Relaxed surfaces of Pt2BiS (P4/nmm)

Miller indices refer to the conventional cell with roughly a = 6.0 Å, c = 4.0 Å. A slab's termination, or an adsorbate's site, needn't be the most stable one. Unless it was free, the lattice is the bulk crystal's, which may come from another functional.

A (111) slab (16 Bi, 32 Pt and 16 S atoms), relaxed in r2SCAN with the first 24 atoms held:
64
Lattice="7.451 0 0 2.7129 14.1287 0 0 0 26.5497" pbc="T T F"
Pt 2.713 0.728 11.764
Bi 7.709 2.495 11.764
Pt 5.254 4.261 11.764
Bi 2.799 6.027 11.764
Pt 7.795 7.793 11.764
Bi 5.34 9.559 11.764
Pt 2.885 11.325 11.764
Bi 7.881 13.091 11.764
S 3.448 2.88 12.447
S 8.53 9.944 12.447
Pt 5.254 1.581 13.275
Pt 7.795 5.113 13.275
Pt 2.885 8.645 13.275
Pt 5.426 12.177 13.275
S 7.06 0.281 14.103
S 4.691 7.346 14.103
Bi 2.799 0.667 14.786
Pt 7.795 2.433 14.786
Bi 5.34 4.199 14.786
Pt 2.885 5.965 14.786
Bi 7.881 7.731 14.786
Pt 5.426 9.497 14.786
Bi 2.971 11.263 14.786
Pt 7.967 13.029 14.786
S 6.463 11.093 7.36
Bi 2.898 11.293 7.597
Bi 2.873 0.461 7.799
Pt 8.016 12.514 8.21
S 1.231 3.834 8.251
S 3.954 7.429 8.568
Pt 3.099 13.792 8.635
Pt 2.446 5.677 8.895
Pt 5.918 9.51 8.946
Pt 7.02 2.391 9.001
Bi 8.236 7.993 8.984
Pt 5.274 12.158 9.04
Bi 4.622 3.776 9.148
S 5.774 0.461 9.264
Pt 3.118 9.432 9.531
Pt 2.352 2.32 9.615
Pt 5.533 7.163 10.192
Pt 8.171 10.712 10.247
S 7.042 5.587 11.107
S 4.506 12.852 11.146
S 1.084 4.566 15.439
S 6.186 11.576 15.389
Pt 5.467 6.68 16.273
Pt 3.152 14.018 16.379
Pt 7.968 10.5 16.476
Pt 2.915 3.784 16.677
S 2.246 8.977 17.057
Pt 4.599 8.912 17.471
Pt 3.134 0.292 17.575
Pt 5.734 3.694 17.55
Pt 8.283 7.241 17.624
Bi 0.596 2.358 17.652
Pt 2.885 11.098 17.839
Pt 5.751 11.603 17.833
Bi 8.214 13.048 17.778
Bi 3.337 6.219 18.047
S 4.011 2.318 18.097
S 6.591 5.767 18.105
S 4.01 13.043 18.372
Bi 6.754 9.342 18.905

A (001) slab (12 Bi, 24 Pt and 12 S atoms), relaxed in r2SCAN with the first 20 atoms held:
48
Lattice="8.7024 0 0 0 8.7024 0 0 0 27.0643" pbc="T T F"
Bi 0 2.176 11.431
Bi 4.351 2.176 11.431
Bi 0 6.527 11.431
Bi 4.351 6.527 11.431
S 6.527 0 12.583
S 2.176 4.351 12.583
Pt 0 0 13.532
Pt 4.351 0 13.532
Pt 2.176 2.176 13.532
Pt 6.527 2.176 13.532
Pt 0 4.351 13.532
Pt 4.351 4.351 13.532
Pt 2.176 6.527 13.532
Pt 6.527 6.527 13.532
S 2.176 0 14.482
S 6.527 4.351 14.482
Bi 0 2.176 15.633
Bi 4.351 2.176 15.633
Bi 0 6.527 15.633
Bi 4.351 6.527 15.633
Bi 4.351 2.176 7.637
Bi 4.351 6.527 7.637
S 7.042 0 8.315
S 1.66 4.351 8.315
Pt 4.879 0 9.214
Pt 3.824 4.351 9.214
Pt 2.004 2.191 9.256
Pt 6.698 2.16 9.256
Pt 2.004 6.512 9.256
Pt 6.698 6.542 9.256
Pt 0.271 0 9.475
Pt 8.432 4.351 9.475
S 2.621 0 10.031
S 6.081 4.351 10.031
S 6.973 0 17.033
S 1.73 4.351 17.033
Pt 4.622 0 17.59
Pt 4.08 4.351 17.59
Pt 2.347 2.16 17.808
Pt 6.355 2.191 17.808
Pt 2.347 6.542 17.808
Pt 6.355 6.512 17.808
Pt 0.528 0 17.851
Pt 8.175 4.351 17.851
S 2.691 0 18.749
S 6.012 4.351 18.749
Bi 0 2.176 19.427
Bi 0 6.527 19.427

A (101) slab (12 Bi, 24 Pt and 12 S atoms), relaxed in r2SCAN with the first 20 atoms held:
48
Lattice="7.451 0 0 0 12.307 0 0 0 24.8694" pbc="T T F"
Pt 2.369 0 10.7
Pt 2.369 3.077 10.7
Pt 2.369 6.154 10.7
Pt 2.369 9.23 10.7
Bi 4.824 4.615 11.567
Bi 4.824 10.769 11.567
Pt 7.279 0 12.435
Pt 7.279 3.077 12.435
S 1.634 4.615 12.351
Pt 7.279 6.154 12.435
Pt 7.279 9.23 12.435
S 1.634 10.769 12.351
S 5.473 1.538 12.518
S 5.473 7.692 12.518
Bi 2.283 1.538 13.302
Bi 2.283 7.692 13.302
Pt 4.738 0 14.17
Pt 4.738 3.077 14.17
Pt 4.738 6.154 14.17
Pt 4.738 9.23 14.17
S 5.694 4.615 7.475
S 5.924 10.769 8.234
Bi 1.54 4.615 8.327
Bi 2.221 10.769 8.372
Pt 4.479 3.269 8.877
Pt 4.479 5.961 8.877
S 2.899 1.55 8.977
S 2.899 7.681 8.977
Pt 4.792 0.3 9.069
Pt 4.792 8.931 9.069
Pt 7.409 9.418 9.503
Pt 7.409 12.119 9.503
Bi 7.058 2.459 9.66
Bi 7.058 6.771 9.66
Bi 7.141 4.615 14.842
Bi 7.131 10.769 14.871
S 3.758 10.769 15.641
S 3.816 4.615 15.907
Pt 1.896 9.353 15.85
Pt 1.896 12.185 15.85
Pt 2.598 2.635 16.014
Pt 2.598 6.595 16.014
Bi 5.122 1.615 16.55
Bi 5.122 7.615 16.55
Pt 7.231 3.22 17.079
Pt 7.231 6.01 17.079
S 1.168 1.433 17.35
S 1.168 7.797 17.35
